Relaxed structures from a DFT study of these cases:
- a 2-atom Ru cluster on α-cristobalite SiO2(101) with 4.9 Si-H per nm²
- a single Ru adatom on α-cristobalite SiO2(101) with 4.9 Si-H per nm²
- a 3-atom Ru cluster on α-cristobalite SiO2(101) with 4.9 Si-H per nm²

They can include metastable forms and reference structures, such as a clean host or a free molecule. Learned potentials proposed many of the starting structures, and made any amorphous part.

A slab (H16O56Ru2Si32, net moment 2 μB), relaxed in PBEsol with the first 40 atoms held:
106
Lattice="12.8567 0 0 -2.0524 12.6918 0 0 0 26.7" pbc="T T F"
H 7.08 2.814 2
H 3.353 5.987 2
H -0.375 9.16 2
H 8.755 12.333 2
H 1.73 0.184 2.474
H 10.859 3.357 2.474
H 7.132 6.53 2.474
H 3.405 9.703 2.474
O 5.86 1.102 3.332
O 2.133 4.275 3.332
O 11.262 7.448 3.332
O 7.535 10.621 3.332
Si 6.589 2.542 3.355
Si 2.862 5.715 3.355
Si -0.866 8.888 3.355
Si 8.264 12.061 3.355
Si 2.254 0.294 3.843
O 9.267 0.518 3.774
Si 11.383 3.467 3.843
O 5.539 3.691 3.774
Si 7.656 6.64 3.843
O 1.812 6.864 3.774
Si 3.929 9.813 3.843
O 10.941 10.037 3.774
O 0 2.816 3.898
O 9.129 5.989 3.898
O 5.402 9.162 3.898
O 1.675 12.335 3.898
Si 5.232 0.017 4.345
O 2.383 1.84 4.29
Si 1.505 3.19 4.345
O 11.512 5.013 4.29
Si 10.634 6.363 4.345
O 7.785 8.186 4.29
Si 6.907 9.536 4.345
O 4.058 11.359 4.29
O 7.806 2.578 4.414
O 4.078 5.75 4.414
O 0.351 8.923 4.414
O 9.48 12.096 4.414
Si 9.11 1.722 4.857
O 10.413 2.681 4.882
Si 5.37 4.883 4.878
O 6.684 5.839 4.882
Si 1.654 8.069 4.862
O 2.969 9.013 4.879
Si 10.787 11.245 4.859
O -0.77 12.203 4.877
O 5.409 0.64 5.824
O 1.485 3.83 5.833
O 10.624 6.948 5.866
O 6.888 10.115 5.87
O 8.957 1.13 6.363
O 5.109 4.31 6.373
O 1.421 7.549 6.376
O 10.6 10.735 6.39
O 1.704 11.647 6.976
Si 4.532 0.374 7.153
O 3.581 1.67 7.294
O -0.036 2.268 7.333
Si 0.86 3.64 7.31
Si 9.976 6.755 7.341
O 9.103 5.382 7.384
O 5.59 8.398 7.44
Si 6.295 9.858 7.357
O -0.098 4.891 7.677
O 9.021 8.027 7.677
O 5.218 11.035 7.716
Si 9.388 1.359 7.91
Si 5.551 4.359 7.942
Si 1.937 7.812 7.898
Si -1.714 10.928 7.91
O 7.062 3.765 8.063
O 3.368 7.08 8.087
O -0.256 10.295 8.139
O 10.854 0.717 8.241
O 9.5 2.923 8.315
O 2.135 9.374 8.283
O -1.568 12.518 8.342
O 5.609 0.306 8.434
Si 12.402 1.167 8.445
O 2.042 3.579 8.407
Si 8.563 4.256 8.435
Si 1.299 10.795 8.362
O 5.653 5.905 8.451
O 11.122 6.746 8.491
Si 4.91 7.349 8.501
O 7.477 9.988 8.465
Si 3.245 2.479 8.709
O 8.273 0.592 8.819
Si -0.327 6.008 8.846
Si 8.834 9.16 8.836
Si 4.986 12.235 8.784
O 4.575 3.463 8.889
O 0.867 7.104 8.893
O 10.081 10.205 8.894
H -0.153 1.694 9.823
H 8.649 4.778 9.819
H 5.036 7.901 9.871
Ru 2.296 0.866 10.027
Ru 2.021 12.191 10.027
H -0.431 5.381 10.182
H 8.694 8.553 10.178
H 4.756 11.711 10.163
H 1.116 11.365 11.048
H 3.006 1.622 11.218

A slab (H16O56Ru2Si32, net moment 2 μB), relaxed in rev-vdW-DF2 with the first 40 atoms held:
106
Lattice="12.8567 0 0 -2.0524 12.6918 0 0 0 26.7" pbc="T T F"
H 7.08 2.814 2
H 3.353 5.987 2
H -0.375 9.16 2
H 8.755 12.333 2
H 1.73 0.184 2.474
H 10.859 3.357 2.474
H 7.132 6.53 2.474
H 3.405 9.703 2.474
O 5.86 1.102 3.332
O 2.133 4.275 3.332
O 11.262 7.448 3.332
O 7.535 10.621 3.332
Si 6.589 2.542 3.355
Si 2.862 5.715 3.355
Si -0.866 8.888 3.355
Si 8.264 12.061 3.355
Si 2.254 0.294 3.843
O 9.267 0.518 3.774
Si 11.383 3.467 3.843
O 5.539 3.691 3.774
Si 7.656 6.64 3.843
O 1.812 6.864 3.774
Si 3.929 9.813 3.843
O 10.941 10.037 3.774
O 0 2.816 3.898
O 9.129 5.989 3.898
O 5.402 9.162 3.898
O 1.675 12.335 3.898
Si 5.232 0.017 4.345
O 2.383 1.84 4.29
Si 1.505 3.19 4.345
O 11.512 5.013 4.29
Si 10.634 6.363 4.345
O 7.785 8.186 4.29
Si 6.907 9.536 4.345
O 4.058 11.359 4.29
O 7.806 2.578 4.414
O 4.078 5.75 4.414
O 0.351 8.923 4.414
O 9.48 12.096 4.414
Si 9.106 1.719 4.86
O 10.414 2.678 4.892
Si 5.37 4.881 4.882
O 6.686 5.84 4.893
Si 1.652 8.066 4.868
O 2.969 9.014 4.889
Si 10.785 11.242 4.868
O -0.768 12.202 4.887
O 5.4 0.64 5.83
O 1.494 3.831 5.84
O 10.63 6.963 5.864
O 6.901 10.13 5.867
O 8.908 1.111 6.354
O 5.103 4.292 6.373
O 1.413 7.524 6.377
O 10.591 10.719 6.397
O 1.702 11.639 7.011
Si 4.538 0.366 7.167
O 3.571 1.65 7.335
O -0.029 2.228 7.308
Si 0.851 3.616 7.31
Si 9.972 6.751 7.335
Si 6.284 9.858 7.344
O 9.117 5.36 7.356
O 5.574 8.393 7.395
O -0.122 4.858 7.683
O 8.996 8.009 7.68
O 5.201 11.035 7.697
Si 9.378 1.327 7.892
Si 5.573 4.352 7.936
Si 1.942 7.77 7.901
Si -1.722 10.908 7.923
O 7.08 3.735 8.046
O 3.378 7.032 8.074
O -0.263 10.258 8.14
O 10.839 0.647 8.159
O 9.529 2.894 8.294
O 2.145 9.337 8.283
Si 12.37 1.135 8.421
O 2.021 3.547 8.432
Si 8.586 4.23 8.414
O 5.7 5.906 8.427
Si 1.294 10.753 8.378
O -1.571 12.5 8.358
O 5.601 0.286 8.462
O 11.115 6.742 8.493
Si 4.923 7.338 8.473
O 7.45 9.971 8.476
Si 3.259 2.485 8.743
O 8.268 0.584 8.831
Si 8.812 9.142 8.848
Si 4.986 12.217 8.794
O 4.583 3.483 8.899
Si -0.342 5.981 8.855
O 0.873 7.061 8.901
O 10.066 10.182 8.905
H 12.567 1.696 9.79
H 8.675 4.756 9.792
H 5.046 7.905 9.833
Ru 2.359 0.875 10.138
Ru 2.015 12.111 10.103
H -0.458 5.355 10.186
H 8.669 8.529 10.181
H 4.79 11.665 10.161
H 1.114 11.26 11.117
H 3.111 1.631 11.311

A slab (H16O56Ru3Si32), relaxed in r2SCAN+rVV10 with the first 40 atoms held:
107
Lattice="12.8567 0 0 -2.0524 12.6918 0 0 0 26.7" pbc="T T F"
H 7.08 2.814 2
H 3.353 5.987 2
H -0.375 9.16 2
H 8.755 12.333 2
H 1.73 0.184 2.474
H 10.859 3.357 2.474
H 7.132 6.53 2.474
H 3.405 9.703 2.474
O 5.86 1.102 3.332
O 2.133 4.275 3.332
O 11.262 7.448 3.332
O 7.535 10.621 3.332
Si 6.589 2.542 3.355
Si 2.862 5.715 3.355
Si -0.866 8.888 3.355
Si 8.264 12.061 3.355
Si 2.254 0.294 3.843
O 9.267 0.518 3.774
Si 11.383 3.467 3.843
O 5.539 3.691 3.774
Si 7.656 6.64 3.843
O 1.812 6.864 3.774
Si 3.929 9.813 3.843
O 10.941 10.037 3.774
O 0 2.816 3.898
O 9.129 5.989 3.898
O 5.402 9.162 3.898
O 1.675 12.335 3.898
Si 5.232 0.017 4.345
O 2.383 1.84 4.29
Si 1.505 3.19 4.345
O 11.512 5.013 4.29
Si 10.634 6.363 4.345
O 7.785 8.186 4.29
Si 6.907 9.536 4.345
O 4.058 11.359 4.29
O 7.806 2.578 4.414
O 4.078 5.75 4.414
O 0.351 8.923 4.414
O 9.48 12.096 4.414
Si 5.377 4.899 4.849
Si 1.65 8.062 4.845
Si 9.098 1.716 4.854
O 10.406 2.668 4.867
O 6.688 5.842 4.862
O 2.947 9.023 4.858
Si 10.787 11.24 4.852
O -0.782 12.209 4.856
O 5.26 0.662 5.829
O 10.611 6.966 5.85
O 7.024 10.167 5.825
O 1.482 3.781 5.855
O 8.835 1.138 6.337
O 1.456 7.419 6.309
O 5.152 4.379 6.357
O 10.672 10.656 6.355
O 5.359 8.52 6.998
O 1.542 11.792 7.149
Si 4.493 0.442 7.225
Si 6.166 9.91 7.158
O -0.118 2.259 7.319
Si 0.788 3.603 7.303
Si 9.971 6.743 7.313
O 9.187 5.328 7.36
O 5.23 11.208 7.37
O 3.6 1.734 7.581
O -0.142 4.878 7.642
O 8.943 7.957 7.655
Si 1.928 7.747 7.823
Si 9.255 1.288 7.89
Si 5.605 4.664 7.885
Si 11.081 10.932 7.902
O 2.027 9.337 8.015
O 10.728 0.656 8.095
O 7.038 3.961 8.13
O 3.385 7.139 8.134
O -1.735 12.513 8.229
O 9.366 2.845 8.317
O 5.76 6.228 8.255
Si 4.919 7.642 8.349
O -0.331 10.352 8.319
O 5.601 0.324 8.44
Si 12.248 1.135 8.387
Si 8.592 4.261 8.437
O 11.124 6.792 8.443
O 7.233 9.811 8.438
Si 1.275 10.723 8.404
O 1.923 3.527 8.459
Si 8.714 9.125 8.747
Si 4.922 12.097 8.715
O 8.194 0.489 8.825
Si 3.347 2.822 8.761
O 4.517 3.93 8.833
Si -0.354 6.006 8.796
O 0.866 7.062 8.826
O 9.907 10.203 8.77
H 12.376 1.668 9.751
H 8.782 4.796 9.794
Ru 5.725 9.012 10.037
H 3.288 2.131 10.065
H -0.476 5.39 10.122
H 8.532 8.579 10.111
Ru 2.368 11.791 10.136
Ru 4.205 10.588 10.322
H 4.889 8.067 11.011
H 1.448 10.949 11.127
H 4.915 11.43 11.462

A slab (H16O56Ru3Si32), relaxed in PBEsol with the first 40 atoms held:
107
Lattice="12.8567 0 0 -2.0524 12.6918 0 0 0 26.7" pbc="T T F"
H 7.08 2.814 2
H 3.353 5.987 2
H -0.375 9.16 2
H 8.755 12.333 2
H 1.73 0.184 2.474
H 10.859 3.357 2.474
H 7.132 6.53 2.474
H 3.405 9.703 2.474
O 5.86 1.102 3.332
O 2.133 4.275 3.332
O 11.262 7.448 3.332
O 7.535 10.621 3.332
Si 6.589 2.542 3.355
Si 2.862 5.715 3.355
Si -0.866 8.888 3.355
Si 8.264 12.061 3.355
Si 2.254 0.294 3.843
O 9.267 0.518 3.774
Si 11.383 3.467 3.843
O 5.539 3.691 3.774
Si 7.656 6.64 3.843
O 1.812 6.864 3.774
Si 3.929 9.813 3.843
O 10.941 10.037 3.774
O 0 2.816 3.898
O 9.129 5.989 3.898
O 5.402 9.162 3.898
O 1.675 12.335 3.898
Si 5.232 0.017 4.345
O 2.383 1.84 4.29
Si 1.505 3.19 4.345
O 11.512 5.013 4.29
Si 10.634 6.363 4.345
O 7.785 8.186 4.29
Si 6.907 9.536 4.345
O 4.058 11.359 4.29
O 7.806 2.578 4.414
O 4.078 5.75 4.414
O 0.351 8.923 4.414
O 9.48 12.096 4.414
Si 9.1 1.716 4.866
O 10.412 2.669 4.883
Si 5.38 4.898 4.862
O 6.695 5.842 4.879
Si 1.653 8.061 4.858
O 2.953 9.026 4.875
Si 10.789 11.239 4.867
O -0.775 12.21 4.874
O 5.265 0.654 5.842
O 7.024 10.16 5.838
O 1.487 3.771 5.869
O 10.613 6.958 5.864
O 1.458 7.429 6.335
O 8.835 1.148 6.361
O 5.151 4.383 6.379
O 10.674 10.665 6.383
O 5.356 8.495 7.001
Si 4.492 0.426 7.242
Si 6.159 9.895 7.176
O 1.535 11.774 7.161
O -0.126 2.244 7.338
Si 0.792 3.587 7.324
Si 9.977 6.727 7.336
O 9.187 5.309 7.383
O 5.225 11.207 7.377
O 3.597 1.728 7.589
O -0.14 4.87 7.66
O 8.94 7.944 7.682
Si 9.256 1.285 7.924
Si 5.607 4.661 7.917
Si 1.935 7.746 7.859
Si -1.768 10.932 7.94
O 10.726 0.634 8.133
O 2.05 9.337 8.081
O 7.036 3.939 8.168
O 3.392 7.123 8.178
O 5.777 6.224 8.308
O -1.724 12.512 8.296
Si 12.245 1.135 8.434
O 9.378 2.838 8.382
Si 4.929 7.643 8.382
O -0.323 10.342 8.367
O 5.6 0.326 8.474
O 1.917 3.51 8.5
Si 8.592 4.257 8.485
O 11.125 6.784 8.48
O 7.238 9.818 8.463
Si 1.286 10.731 8.451
Si 4.925 12.079 8.743
Si 3.35 2.803 8.791
Si -0.348 5.99 8.831
Si 8.717 9.112 8.782
O 9.918 10.19 8.816
O 8.194 0.481 8.864
O 4.516 3.925 8.873
O 0.873 7.055 8.87
H 12.367 1.69 9.802
H 8.78 4.808 9.848
Ru 5.761 9.035 10.025
H 3.301 2.095 10.101
Ru 2.398 11.823 10.143
H -0.47 5.368 10.167
H 8.505 8.572 10.159
Ru 4.212 10.581 10.336
H 4.942 8.058 10.991
H 1.449 11.021 11.147
H 4.932 11.426 11.472

A slab (H16O56Ru3Si32), relaxed in rev-vdW-DF2 with the first 40 atoms held:
107
Lattice="12.8567 0 0 -2.0524 12.6918 0 0 0 26.7" pbc="T T F"
H 7.08 2.814 2
H 3.353 5.987 2
H -0.375 9.16 2
H 8.755 12.333 2
H 1.73 0.184 2.474
H 10.859 3.357 2.474
H 7.132 6.53 2.474
H 3.405 9.703 2.474
O 5.86 1.102 3.332
O 2.133 4.275 3.332
O 11.262 7.448 3.332
O 7.535 10.621 3.332
Si 6.589 2.542 3.355
Si 2.862 5.715 3.355
Si -0.866 8.888 3.355
Si 8.264 12.061 3.355
Si 2.254 0.294 3.843
O 9.267 0.518 3.774
Si 11.383 3.467 3.843
O 5.539 3.691 3.774
Si 7.656 6.64 3.843
O 1.812 6.864 3.774
Si 3.929 9.813 3.843
O 10.941 10.037 3.774
O 0 2.816 3.898
O 9.129 5.989 3.898
O 5.402 9.162 3.898
O 1.675 12.335 3.898
Si 5.232 0.017 4.345
O 2.383 1.84 4.29
Si 1.505 3.19 4.345
O 11.512 5.013 4.29
Si 10.634 6.363 4.345
O 7.785 8.186 4.29
Si 6.907 9.536 4.345
O 4.058 11.359 4.29
O 7.806 2.578 4.414
O 4.078 5.75 4.414
O 0.351 8.923 4.414
O 9.48 12.096 4.414
Si 9.099 1.713 4.873
O 10.414 2.669 4.893
Si 5.378 4.895 4.868
O 6.695 5.842 4.889
Si 1.651 8.058 4.865
O 2.955 9.024 4.885
Si 10.788 11.236 4.871
O -0.773 12.209 4.884
O 5.263 0.662 5.844
O 7.027 10.162 5.842
O 1.489 3.786 5.867
O 10.622 6.969 5.862
O 1.443 7.414 6.338
O 8.828 1.126 6.364
O 5.14 4.358 6.38
O 10.658 10.641 6.38
O 5.37 8.479 7.022
Si 4.496 0.417 7.247
Si 6.169 9.886 7.186
O 1.566 11.74 7.162
O -0.098 2.216 7.325
Si 0.791 3.585 7.321
Si 9.974 6.724 7.33
O 9.203 5.29 7.363
O 5.213 11.183 7.399
O 3.568 1.699 7.607
O -0.169 4.851 7.665
O 8.923 7.932 7.672
Si 9.278 1.254 7.923
Si 5.626 4.617 7.915
Si 1.948 7.706 7.862
Si -1.759 10.894 7.934
O 10.752 0.59 8.104
O 7.061 3.882 8.132
O 3.404 7.052 8.143
O 2.097 9.299 8.098
O 5.813 6.184 8.307
O -0.311 10.273 8.323
O -1.683 12.479 8.292
Si 12.271 1.1 8.419
O 9.425 2.814 8.373
Si 4.936 7.593 8.385
Si 1.295 10.686 8.442
O 5.602 0.324 8.482
O 1.922 3.53 8.498
Si 8.615 4.226 8.465
O 11.118 6.788 8.485
O 7.232 9.798 8.488
Si 3.341 2.791 8.805
Si -0.361 5.977 8.842
Si 8.717 9.091 8.794
O 9.925 10.169 8.824
Si 4.922 12.075 8.762
O 8.213 0.461 8.877
O 4.541 3.883 8.885
O 0.881 7.024 8.88
H 12.377 1.657 9.784
H 8.779 4.786 9.823
H 3.266 2.098 10.115
Ru 5.716 8.974 10.092
H -0.494 5.355 10.172
H 8.544 8.532 10.16
Ru 2.34 11.783 10.197
Ru 4.191 10.569 10.374
H 4.882 8.002 11.06
H 1.409 10.937 11.192
H 4.919 11.406 11.523
